Relaxed structures from a DFT study of interstitial H near the interface of SiO2 on Si(001) (model 3)

They can include metastable forms and reference structures, such as a clean host or a free molecule. Learned potentials proposed many of the starting structures, and made any amorphous part.

A periodic cell (H7O69Si133, net moment 1 μB), relaxed in r2SCAN:
209
Lattice="10.8886 0 0 0 10.8886 0 0.5359 0.1607 30.0152" pbc="T T T"
O 2.818 8.194 0.147
O 8.326 2.707 0.241
Si 4.404 4.11 0.627
Si 1.663 7.102 0.6
Si 3.938 9.316 0.622
Si 1.291 1.288 0.709
Si 9.144 9.099 0.737
Si 7.254 1.566 0.768
Si 9.439 3.777 0.828
Si 7.457 7.379 0.762
Si 2.826 5.413 1.844
Si 5.584 8.213 1.939
Si 2.836 0.038 1.964
Si 8.33 5.523 1.964
Si 0.095 8.209 1.962
Si 5.681 2.777 2.051
Si 8.305 10.845 2.089
Si 0.051 2.62 2.171
Si 4.234 1.391 3.324
Si 1.496 4.09 3.318
Si 4.231 6.765 3.259
Si 1.458 9.57 3.338
Si 6.989 4.171 3.396
Si 9.722 6.793 3.375
Si 6.847 9.569 3.407
Si 9.636 1.265 3.51
Si 2.855 8.156 4.624
Si 2.865 2.744 4.691
Si 8.299 2.738 4.748
Si 0.17 5.434 4.734
Si 5.571 5.479 4.727
Si 8.286 8.17 4.689
Si 5.535 0.046 4.761
Si 0.151 10.849 4.814
Si 1.509 1.38 6.088
Si 6.918 1.402 6.104
Si 4.22 4.102 6.076
Si 9.688 4.07 6.09
Si 1.532 6.816 6.06
Si 6.943 6.836 6.095
Si 4.169 9.523 6.051
Si 9.636 9.496 6.111
Si 8.324 5.443 7.429
Si 0.151 8.151 7.431
Si 5.559 8.211 7.436
Si 2.844 10.89 7.435
Si 8.298 10.918 7.444
Si 0.148 2.721 7.461
Si 5.573 2.759 7.459
Si 2.876 5.466 7.451
Si 4.199 1.385 8.779
Si 9.66 1.37 8.829
Si 1.522 4.077 8.804
Si 6.956 4.107 8.818
Si 4.234 6.831 8.828
Si 9.734 6.752 8.787
Si 1.482 9.529 8.8
Si 6.881 9.618 8.799
H 7.315 7.283 8.927
Si 8.205 8.061 10.046
Si 5.53 0.075 10.171
Si 2.866 2.717 10.169
Si 8.293 2.735 10.194
Si 11.059 5.406 10.17
Si 5.594 5.452 10.19
Si 2.844 8.187 10.176
Si 11.008 10.867 10.172
Si 1.508 1.344 11.519
Si 4.237 4.079 11.538
Si 1.511 6.771 11.525
Si 9.6 9.476 11.465
Si 4.19 9.588 11.529
Si 6.876 1.411 11.554
Si 9.68 4.086 11.552
Si 6.945 6.79 11.583
Si 10.941 8.074 12.817
Si 5.57 8.221 12.835
Si 8.2 10.827 12.797
Si 11.055 2.7 12.867
Si 2.907 5.444 12.899
Si 8.324 5.44 12.944
Si 5.557 2.775 12.995
Si 2.843 10.919 12.953
Si 9.59 1.294 14.062
Si 1.413 9.426 14.12
Si 1.558 4.05 14.235
Si 4.273 6.884 14.218
Si 9.662 6.786 14.343
Si 6.883 9.523 14.266
Si 4.197 1.406 14.387
Si 6.963 4.149 14.36
Si 10.876 10.742 15.389
Si 8.372 2.656 15.534
Si 2.796 8.167 15.521
Si 11.098 5.382 15.603
Si 5.763 5.756 15.664
Si 8.261 8.192 15.651
Si 5.575 10.899 15.686
Si 3.044 2.971 15.765
O 1.062 0.88 16.087
Si 10.103 3.632 16.786
Si 7.26 1.142 16.939
Si 4.214 4.626 16.879
Si 1.784 6.556 16.903
Si 3.988 9.624 16.888
Si 9.402 9.754 16.92
Si 0.819 1.995 17.238
O 2.334 2.596 17.255
Si 6.909 7.132 17.262
O 3.011 5.606 17.438
O 8.341 10.899 17.453
H 3.082 10.557 17.616
O 6.747 1.992 18.236
O 5.005 4 18.158
H 9.694 4.003 18.153
O 1.072 7.206 18.216
O 9.989 8.992 18.25
Si 5.367 8.534 18.384
O 11.193 1.19 18.545
Si 6.305 3.401 18.896
O 7.548 4.453 18.91
O 9.555 6.429 18.953
Si 10.613 7.669 18.965
Si 7.978 6.019 19.134
O 5.975 9.818 19.236
O 4.763 7.51 19.529
Si 10.918 1.214 20.134
O 5.846 3.12 20.403
O 9.328 1.156 20.498
O 11.034 8.105 20.465
O 0.67 2.583 20.673
O 7.712 6.317 20.724
Si 5.649 10.393 20.724
O 0.7 10.753 20.748
O 4.666 0.783 20.766
O 3.256 2.95 21.024
Si 4.556 7.658 21.136
Si 4.719 2.332 21.245
O 1.585 4.95 21.403
Si 10.935 9.42 21.405
O 7.039 10.872 21.368
O 3.03 7.253 21.482
O 4.916 9.191 21.539
Si 8.595 0.238 21.629
Si 1.778 3.331 21.57
O 9.356 9.698 21.663
O 5.509 6.67 21.979
Si 7.005 6.101 22.173
Si 2.328 6.059 22.318
O 6.983 4.542 22.637
O 5.214 2.504 22.78
O 0.797 9.154 22.802
O 8.744 0.965 23.056
O 1.513 2.813 23.075
O 3.476 5.235 23.109
O 1.347 6.677 23.436
O 7.708 6.954 23.359
Si 6.206 3.489 23.606
H 1.963 3.229 23.818
Si 0.667 8.043 23.965
O 10.019 7.724 24.254
Si 8.094 1.201 24.507
O 7.213 2.559 24.46
Si 3.92 5.113 24.648
O 5.339 4.354 24.667
Si 8.579 7.203 24.7
O 7.188 10.793 24.917
O 2.744 4.203 25.308
O 4.043 6.569 25.325
O 1.351 8.585 25.307
O 9.323 1.421 25.534
O 8.717 5.799 25.514
O 7.956 8.353 25.667
O 5.439 8.822 25.719
H 2.823 10.577 25.836
Si 6.886 9.546 25.919
O 0.76 2.684 26.16
Si 4.545 7.653 26.421
Si 2.146 9.424 26.438
Si 10.16 2.228 26.649
Si 2.039 3.56 26.613
O 9.358 3.601 26.988
Si 8.973 5.181 26.989
O 3.254 8.394 27.063
O 3.127 2.608 27.329
O 5.3 4.143 27.417
O 6.936 10.171 27.421
O 5.407 6.825 27.526
O 1.641 4.775 27.591
O 1.107 9.962 27.559
O 5.383 1.437 27.733
O 10.192 6.023 27.68
O 7.611 5.357 27.835
O 10.36 1.19 27.885
Si 4.577 2.81 28.01
Si 6.027 5.438 28.097
Si 6.159 0.222 28.487
Si 0.584 5.525 28.552
Si 11.029 10.764 28.577
O 9.919 9.737 29.175
O 1.38 6.726 29.285
H 7.703 7.302 29.344
O 5.102 10.184 29.295
O 7.218 0.92 29.481
O 4.421 3.103 29.597
O 10.911 4.448 29.609
H 2.344 2.383 29.722
O 5.764 5.354 29.702
O 0.956 0.331 29.894

A periodic cell (H7O69Si133, charge -1), relaxed in r2SCAN:
209
Lattice="10.8886 0 0 0 10.8886 0 0.5359 0.1607 30.0152" pbc="T T T"
O 2.821 8.195 0.143
O 8.323 2.713 0.238
Si 4.407 4.111 0.638
Si 1.666 7.105 0.608
Si 3.94 9.318 0.628
Si 1.294 1.29 0.718
Si 9.151 9.105 0.743
Si 7.255 1.569 0.775
Si 9.438 3.781 0.833
Si 7.462 7.386 0.766
Si 2.827 5.415 1.85
Si 5.588 8.216 1.945
Si 2.838 0.04 1.969
Si 8.332 5.528 1.97
Si 0.101 8.216 1.968
Si 5.683 2.777 2.06
Si 8.311 10.852 2.094
Si 0.049 2.621 2.172
Si 4.231 1.391 3.33
Si 1.495 4.087 3.32
Si 4.231 6.77 3.266
Si 6.992 4.172 3.403
Si 9.724 6.802 3.377
Si 1.466 9.574 3.351
Si 6.855 9.574 3.409
Si 9.636 1.276 3.523
Si 2.859 8.153 4.642
Si 2.861 2.742 4.7
Si 0.174 5.441 4.727
Si 5.569 5.479 4.73
Si 8.298 8.184 4.697
Si 5.543 0.052 4.757
Si 8.292 2.742 4.767
Si 0.15 10.853 4.819
Si 1.507 1.38 6.103
Si 6.917 1.39 6.119
Si 4.217 4.102 6.082
Si 9.688 4.093 6.09
Si 1.521 6.812 6.07
Si 6.944 6.838 6.088
Si 4.193 9.525 6.053
Si 9.645 9.508 6.129
Si 8.312 5.455 7.437
Si 0.145 8.157 7.448
Si 5.571 8.2 7.445
Si 2.87 10.889 7.435
Si 0.144 2.749 7.46
Si 5.568 2.755 7.457
Si 2.871 5.463 7.451
Si 8.305 10.909 7.471
Si 4.201 1.388 8.793
Si 9.621 1.44 8.81
Si 1.521 4.084 8.816
Si 6.939 4.113 8.814
Si 4.236 6.819 8.826
Si 9.678 6.8 8.808
Si 1.546 9.493 8.779
Si 6.924 9.56 8.822
H 9.874 9.776 8.914
Si 10.822 10.689 9.97
Si 8.28 8.147 10.14
Si 2.829 2.686 10.192
Si 8.28 2.772 10.197
Si 5.579 5.443 10.181
Si 11.028 5.425 10.157
Si 2.875 8.181 10.181
Si 5.545 10.936 10.156
Si 1.413 1.25 11.434
Si 6.882 1.402 11.544
Si 4.22 4.065 11.528
Si 1.502 6.779 11.514
Si 6.949 6.803 11.536
Si 9.589 9.462 11.547
Si 4.194 9.598 11.537
Si 9.683 4.094 11.559
Si 11.071 2.677 12.829
Si 10.959 8.08 12.85
Si 5.575 8.221 12.822
Si 8.206 10.844 12.831
Si 2.899 5.443 12.887
Si 8.318 5.452 12.926
Si 2.817 10.943 12.918
Si 5.553 2.768 12.983
Si 9.598 1.32 14.071
Si 1.434 9.439 14.126
Si 1.547 4.042 14.215
Si 4.27 6.89 14.204
Si 6.963 4.153 14.344
Si 9.661 6.783 14.342
Si 6.873 9.527 14.269
Si 4.186 1.4 14.37
Si 10.879 10.749 15.382
Si 8.371 2.672 15.54
Si 2.806 8.173 15.525
Si 11.098 5.377 15.595
Si 5.757 5.756 15.649
Si 8.261 8.195 15.646
Si 3.039 2.972 15.746
Si 5.564 10.904 15.687
O 1.065 0.869 16.11
Si 10.104 3.639 16.793
Si 7.259 1.147 16.931
Si 4.21 4.625 16.861
Si 1.785 6.556 16.89
Si 3.99 9.627 16.901
Si 9.4 9.759 16.908
Si 0.821 2.005 17.236
O 2.334 2.607 17.248
Si 6.905 7.132 17.25
O 3.01 5.606 17.436
O 8.343 10.906 17.451
H 3.082 10.545 17.647
O 5.003 4 18.145
O 6.746 1.987 18.243
H 9.717 4.011 18.168
O 1.07 7.202 18.21
O 9.991 9.001 18.248
Si 5.375 8.534 18.382
O 11.206 1.214 18.561
Si 6.301 3.403 18.883
O 7.546 4.453 18.912
O 9.55 6.437 18.955
Si 10.612 7.673 18.951
Si 7.971 6.023 19.12
O 5.993 9.809 19.25
O 4.774 7.512 19.539
Si 10.914 1.222 20.14
O 5.836 3.131 20.396
O 9.323 1.157 20.501
O 11.036 8.107 20.456
O 0.654 2.585 20.71
O 7.706 6.319 20.717
Si 5.652 10.393 20.725
O 4.669 0.785 20.763
O 0.694 10.759 20.755
O 3.249 2.943 21.032
Si 4.562 7.663 21.14
Si 4.718 2.334 21.237
O 1.588 4.951 21.414
Si 10.931 9.418 21.395
O 7.034 10.878 21.388
O 3.036 7.255 21.489
O 4.912 9.198 21.548
Si 8.594 0.236 21.629
Si 1.777 3.331 21.586
O 9.351 9.694 21.657
O 5.515 6.682 21.996
Si 7.011 6.106 22.168
Si 2.333 6.062 22.322
O 6.986 4.548 22.638
O 5.217 2.508 22.774
O 0.79 9.152 22.795
O 8.756 0.958 23.059
O 1.524 2.823 23.097
O 3.481 5.237 23.114
O 1.352 6.681 23.441
O 7.727 6.955 23.353
Si 6.209 3.491 23.601
H 1.98 3.243 23.834
Si 0.674 8.049 23.964
O 10.03 7.729 24.272
Si 8.099 1.201 24.506
O 7.218 2.559 24.451
O 5.343 4.351 24.667
Si 3.926 5.114 24.652
Si 8.585 7.206 24.701
O 7.191 10.796 24.919
O 2.749 4.207 25.313
O 4.052 6.57 25.327
O 1.371 8.602 25.294
O 9.327 1.425 25.533
O 8.718 5.801 25.513
O 7.955 8.355 25.664
O 5.441 8.825 25.722
H 2.843 10.583 25.85
Si 6.888 9.55 25.923
O 0.765 2.688 26.163
Si 4.55 7.654 26.426
Si 2.155 9.43 26.44
Si 2.044 3.564 26.619
Si 10.164 2.231 26.65
O 9.359 3.605 26.982
Si 8.977 5.185 26.991
O 3.256 8.392 27.064
O 3.133 2.61 27.329
O 5.305 4.145 27.416
O 6.939 10.175 27.422
O 5.412 6.825 27.527
O 1.105 9.966 27.548
O 1.645 4.78 27.594
O 5.385 1.437 27.73
O 10.2 6.027 27.673
O 7.614 5.359 27.832
O 10.361 1.19 27.881
Si 4.583 2.811 28.014
Si 6.031 5.437 28.104
Si 6.16 0.224 28.494
Si 0.585 5.529 28.558
Si 11.033 10.767 28.579
O 9.925 9.74 29.174
O 1.381 6.729 29.287
H 7.709 7.313 29.347
O 5.102 10.183 29.292
O 7.219 0.927 29.481
O 4.428 3.106 29.598
O 10.903 4.448 29.601
H 2.349 2.39 29.734
O 5.768 5.353 29.704
O 0.971 0.336 29.881

A periodic cell (H7O69Si133, charge -1), relaxed in r2SCAN:
209
Lattice="10.8886 0 0 0 10.8886 0 0.5359 0.1607 30.0152" pbc="T T T"
O 8.308 2.72 0.244
O 2.798 8.207 0.15
Si 4.388 4.12 0.642
Si 1.645 7.114 0.614
Si 3.92 9.328 0.633
Si 1.278 1.301 0.72
Si 9.124 9.115 0.741
Si 7.237 1.579 0.781
Si 9.421 3.79 0.838
Si 7.437 7.4 0.761
Si 2.806 5.421 1.854
Si 5.564 8.225 1.947
Si 2.818 0.051 1.975
Si 8.312 5.546 1.96
Si 0.068 8.222 1.965
Si 5.666 2.791 2.065
Si 8.287 10.858 2.1
Si 10.92 2.629 2.18
Si 4.217 1.402 3.334
Si 1.478 4.096 3.332
Si 4.208 6.777 3.265
Si 1.423 9.586 3.339
Si 6.972 4.205 3.393
Si 9.702 6.805 3.386
Si 6.827 9.581 3.414
Si 9.614 1.281 3.525
Si 2.82 8.169 4.613
Si 2.847 2.751 4.705
Si 8.278 2.773 4.74
Si 0.153 5.444 4.745
Si 5.546 5.494 4.732
Si 8.268 8.18 4.7
Si 5.518 0.058 4.763
Si 0.126 10.859 4.824
Si 4.14 9.53 6.032
Si 1.491 1.381 6.102
Si 6.904 1.427 6.085
Si 4.206 4.112 6.086
Si 9.676 4.08 6.105
Si 1.519 6.824 6.069
Si 6.925 6.839 6.101
Si 9.621 9.499 6.127
Si 8.288 0.082 7.398
Si 8.294 5.447 7.428
Si 5.492 8.2 7.388
Si 11.017 8.15 7.438
Si 2.834 10.89 7.439
Si 0.135 2.723 7.471
Si 5.555 2.756 7.454
Si 2.864 5.47 7.454
Si 6.641 9.837 8.575
Si 4.174 1.397 8.78
Si 9.654 1.361 8.838
Si 1.52 4.075 8.815
Si 6.945 4.096 8.812
Si 9.744 6.706 8.779
Si 4.226 6.827 8.834
Si 1.473 9.523 8.803
H 7.577 8.805 9.445
Si 5.48 0.111 10.176
Si 2.867 2.735 10.163
Si 8.293 2.729 10.191
Si 11.056 5.389 10.163
Si 5.603 5.454 10.167
Si 2.843 8.181 10.176
Si 11.019 10.872 10.169
Si 8.558 7.876 10.344
Si 1.524 1.341 11.513
Si 4.257 4.083 11.533
Si 1.51 6.758 11.522
Si 9.688 9.494 11.546
Si 4.196 9.577 11.526
Si 6.884 1.396 11.55
Si 9.685 4.075 11.552
Si 6.974 6.735 11.595
Si 5.597 8.212 12.803
Si 8.217 10.827 12.794
Si 11.066 2.688 12.856
Si 2.925 5.44 12.886
Si 10.99 8.071 12.856
Si 2.856 10.911 12.947
Si 5.572 2.771 12.986
Si 8.336 5.409 12.958
Si 9.61 1.285 14.063
Si 1.461 9.411 14.149
Si 1.578 4.039 14.221
Si 4.303 6.876 14.2
Si 9.68 6.771 14.34
Si 6.901 9.509 14.251
Si 4.214 1.397 14.374
Si 6.984 4.121 14.375
Si 10.895 10.727 15.384
Si 8.397 2.637 15.543
Si 2.85 8.157 15.534
Si 11.123 5.375 15.593
Si 8.278 8.175 15.641
Si 5.778 5.74 15.653
Si 5.602 10.894 15.67
Si 3.062 2.96 15.752
O 1.071 0.863 16.104
Si 10.125 3.631 16.782
Si 7.287 1.125 16.938
Si 4.231 4.612 16.866
Si 1.812 6.545 16.898
Si 4.03 9.623 16.893
Si 9.416 9.735 16.908
Si 0.835 1.995 17.235
O 2.353 2.587 17.249
Si 6.923 7.117 17.254
O 3.028 5.585 17.446
O 8.355 10.873 17.464
H 3.119 10.549 17.624
O 5.026 3.984 18.147
O 6.769 1.972 18.243
H 9.725 4.004 18.153
O 1.091 7.185 18.217
O 10.009 8.976 18.244
Si 5.397 8.527 18.386
O 11.212 1.204 18.558
Si 6.323 3.386 18.886
O 7.566 4.439 18.921
O 9.57 6.417 18.965
Si 10.63 7.654 18.956
Si 7.989 6.01 19.127
O 6.015 9.797 19.26
O 4.772 7.509 19.532
Si 10.921 1.212 20.138
O 5.853 3.111 20.396
O 9.33 1.147 20.502
O 11.048 8.096 20.461
O 0.662 2.575 20.707
O 7.715 6.315 20.721
Si 5.662 10.383 20.732
O 4.676 0.773 20.764
O 0.701 10.748 20.751
O 3.259 2.937 21.015
Si 4.56 7.656 21.134
Si 4.726 2.325 21.233
O 1.594 4.941 21.409
Si 10.938 9.41 21.397
O 7.04 10.87 21.399
O 3.034 7.25 21.485
O 4.917 9.188 21.549
Si 8.602 0.228 21.633
Si 1.789 3.322 21.578
O 9.358 9.685 21.657
O 5.511 6.667 21.982
Si 7.009 6.101 22.167
Si 2.331 6.057 22.319
O 6.985 4.543 22.636
O 5.212 2.506 22.773
O 0.794 9.148 22.8
O 8.765 0.95 23.063
O 1.545 2.81 23.089
O 3.479 5.236 23.115
O 1.342 6.673 23.434
O 7.708 6.955 23.359
Si 6.206 3.488 23.599
H 1.992 3.237 23.828
Si 0.664 8.039 23.964
O 10.016 7.724 24.257
O 7.217 2.555 24.445
Si 8.1 1.199 24.506
O 5.34 4.349 24.665
Si 3.925 5.115 24.653
Si 8.574 7.207 24.702
O 7.189 10.796 24.921
O 2.745 4.215 25.317
O 4.052 6.574 25.323
O 1.351 8.582 25.304
O 9.322 1.428 25.537
O 8.707 5.804 25.517
O 7.951 8.359 25.667
O 5.436 8.829 25.724
H 2.815 10.576 25.838
Si 6.883 9.554 25.927
O 0.755 2.7 26.157
Si 4.544 7.658 26.425
Si 2.137 9.423 26.44
Si 2.033 3.573 26.62
Si 10.158 2.238 26.652
O 9.35 3.609 26.986
Si 8.965 5.188 26.996
O 3.248 8.394 27.062
O 3.119 2.617 27.332
O 5.291 4.151 27.418
O 6.926 10.183 27.426
O 5.403 6.83 27.529
O 1.63 4.787 27.595
O 1.092 9.962 27.553
O 5.37 1.443 27.734
O 10.185 6.032 27.679
O 7.602 5.36 27.838
O 10.362 1.2 27.883
Si 4.568 2.817 28.018
Si 6.018 5.442 28.108
Si 6.146 0.23 28.498
Si 0.572 5.534 28.562
Si 11.024 10.772 28.582
O 9.905 9.755 29.174
O 1.367 6.736 29.289
H 7.679 7.33 29.341
O 5.086 10.19 29.297
O 7.203 0.936 29.486
O 4.411 3.114 29.601
O 10.891 4.452 29.607
H 2.325 2.402 29.733
O 5.751 5.359 29.707
O 0.962 0.339 29.885

A periodic cell (H7O69Si133, net moment 1 μB), relaxed in r2SCAN:
209
Lattice="10.8886 0 0 0 10.8886 0 0.5359 0.1607 30.0152" pbc="T T T"
O 8.316 2.7 0.245
O 2.809 8.187 0.152
Si 4.398 4.101 0.634
Si 1.655 7.094 0.606
Si 3.93 9.308 0.626
Si 1.286 1.279 0.717
Si 9.14 9.093 0.747
Si 7.246 1.557 0.774
Si 9.431 3.769 0.832
Si 7.451 7.372 0.77
Si 2.816 5.404 1.849
Si 5.575 8.204 1.944
Si 2.83 0.028 1.972
Si 8.323 5.513 1.971
Si 0.09 8.2 1.972
Si 5.673 2.765 2.059
Si 8.299 10.839 2.098
Si 0.042 2.61 2.176
Si 4.225 1.381 3.334
Si 1.486 4.08 3.322
Si 4.219 6.757 3.263
Si 1.454 9.563 3.35
Si 6.982 4.158 3.402
Si 9.712 6.786 3.383
Si 6.839 9.561 3.41
Si 9.63 1.259 3.523
Si 2.851 8.147 4.638
Si 2.85 2.734 4.697
Si 0.16 5.423 4.739
Si 5.556 5.464 4.725
Si 8.278 8.166 4.696
Si 5.534 0.038 4.768
Si 8.291 2.732 4.763
Si 0.145 10.84 4.823
Si 1.5 1.368 6.101
Si 6.915 1.389 6.118
Si 4.208 4.089 6.079
Si 9.679 4.068 6.106
Si 1.525 6.798 6.066
Si 6.929 6.818 6.085
Si 4.182 9.507 6.064
Si 9.632 9.491 6.121
Si 8.292 5.435 7.43
Si 11.014 8.117 7.429
Si 5.559 8.177 7.441
Si 2.856 10.883 7.435
Si 0.134 2.71 7.476
Si 5.562 2.747 7.458
Si 2.865 5.45 7.452
Si 8.284 10.897 7.463
H 0.236 10.714 8.38
Si 4.203 1.371 8.788
Si 9.618 1.387 8.849
Si 1.5 4.082 8.809
Si 6.926 4.105 8.817
Si 4.218 6.815 8.828
Si 9.662 6.773 8.797
Si 1.464 9.524 8.771
Si 6.902 9.549 8.811
Si 8.275 8.144 10.113
Si 2.872 2.731 10.165
Si 8.253 2.759 10.204
Si 11.02 5.42 10.162
Si 5.586 5.458 10.177
Si 2.848 8.168 10.185
Si 5.541 10.929 10.16
Si 10.991 10.896 10.194
Si 1.525 1.363 11.521
Si 4.241 4.089 11.541
Si 1.496 6.765 11.52
Si 6.954 6.812 11.537
Si 9.608 9.479 11.492
Si 4.185 9.584 11.527
Si 6.861 1.403 11.551
Si 9.664 4.093 11.552
Si 10.956 8.082 12.829
Si 5.572 8.22 12.82
Si 8.204 10.846 12.804
Si 11.045 2.708 12.861
Si 2.9 5.448 12.896
Si 8.314 5.455 12.928
Si 5.553 2.773 12.994
Si 2.846 10.919 12.951
Si 9.589 1.308 14.069
Si 1.421 9.433 14.129
Si 1.555 4.052 14.232
Si 4.273 6.889 14.21
Si 9.656 6.793 14.336
Si 6.881 9.525 14.258
Si 4.193 1.409 14.388
Si 6.961 4.158 14.351
Si 10.875 10.748 15.389
Si 8.371 2.672 15.536
Si 2.806 8.174 15.523
Si 11.094 5.388 15.596
Si 8.257 8.197 15.649
Si 5.757 5.757 15.659
Si 5.575 10.901 15.682
Si 3.037 2.971 15.766
O 1.058 0.885 16.094
Si 10.102 3.643 16.79
Si 7.258 1.15 16.933
Si 4.209 4.628 16.875
Si 1.782 6.562 16.896
Si 3.993 9.63 16.894
Si 9.398 9.759 16.917
Si 0.813 2.003 17.243
O 2.329 2.602 17.259
Si 6.904 7.132 17.259
O 3.005 5.609 17.434
O 8.341 10.909 17.447
H 3.084 10.563 17.618
O 6.74 1.994 18.233
O 5.001 4.005 18.154
H 9.699 4.019 18.157
O 1.065 7.21 18.208
O 9.984 8.997 18.248
Si 5.369 8.535 18.388
O 11.185 1.198 18.55
Si 6.299 3.404 18.893
O 7.544 4.454 18.909
O 9.55 6.434 18.951
Si 10.608 7.673 18.961
Si 7.973 6.02 19.132
O 5.982 9.814 19.244
O 4.762 7.51 19.531
Si 10.91 1.216 20.139
O 5.838 3.121 20.4
O 9.32 1.156 20.504
O 11.033 8.106 20.46
O 0.66 2.584 20.682
O 7.708 6.315 20.723
Si 5.646 10.391 20.727
O 0.693 10.754 20.75
O 4.663 0.782 20.763
O 3.249 2.945 21.024
Si 4.553 7.657 21.138
Si 4.714 2.33 21.242
O 1.582 4.948 21.407
Si 10.929 9.418 21.403
O 7.032 10.873 21.38
O 3.028 7.249 21.484
O 4.91 9.191 21.542
Si 8.591 0.234 21.633
Si 1.774 3.329 21.575
O 9.349 9.692 21.658
O 5.508 6.67 21.982
Si 7.003 6.098 22.174
Si 2.325 6.057 22.322
O 6.979 4.54 22.638
O 5.21 2.502 22.777
O 0.788 9.151 22.801
O 8.747 0.953 23.064
O 1.512 2.811 23.08
O 3.472 5.232 23.115
O 1.342 6.676 23.438
O 7.709 6.949 23.36
Si 6.203 3.485 23.605
H 1.966 3.224 23.823
Si 0.663 8.042 23.967
O 10.017 7.723 24.262
Si 8.089 1.194 24.512
O 7.21 2.553 24.457
O 5.335 4.347 24.669
Si 3.916 5.106 24.653
Si 8.576 7.199 24.704
O 7.181 10.788 24.923
O 2.742 4.196 25.315
O 4.04 6.561 25.331
O 1.352 8.588 25.304
O 9.315 1.415 25.542
O 8.713 5.794 25.518
O 7.949 8.348 25.669
O 5.433 8.816 25.726
Si 6.88 9.54 25.924
H 2.823 10.576 25.852
O 0.754 2.678 26.165
Si 4.539 7.647 26.428
Si 2.141 9.42 26.443
Si 2.034 3.554 26.618
Si 10.154 2.222 26.655
O 9.352 3.596 26.994
Si 8.966 5.176 26.994
O 3.246 8.386 27.069
O 3.12 2.602 27.337
O 5.293 4.137 27.422
O 6.93 10.164 27.426
O 5.398 6.819 27.535
O 1.634 4.77 27.595
O 1.096 9.952 27.562
O 5.377 1.43 27.737
O 10.184 6.018 27.687
O 7.603 5.351 27.838
O 10.354 1.183 27.891
Si 4.571 2.802 28.015
Si 6.019 5.431 28.104
Si 6.152 0.214 28.492
Si 0.576 5.518 28.557
Si 11.023 10.757 28.583
O 9.914 9.732 29.185
O 1.37 6.719 29.291
O 5.093 10.177 29.299
H 7.7 7.295 29.352
O 7.211 0.911 29.488
O 4.418 3.094 29.603
O 10.904 4.439 29.613
H 2.341 2.379 29.736
O 5.759 5.345 29.709
O 0.956 0.324 29.896
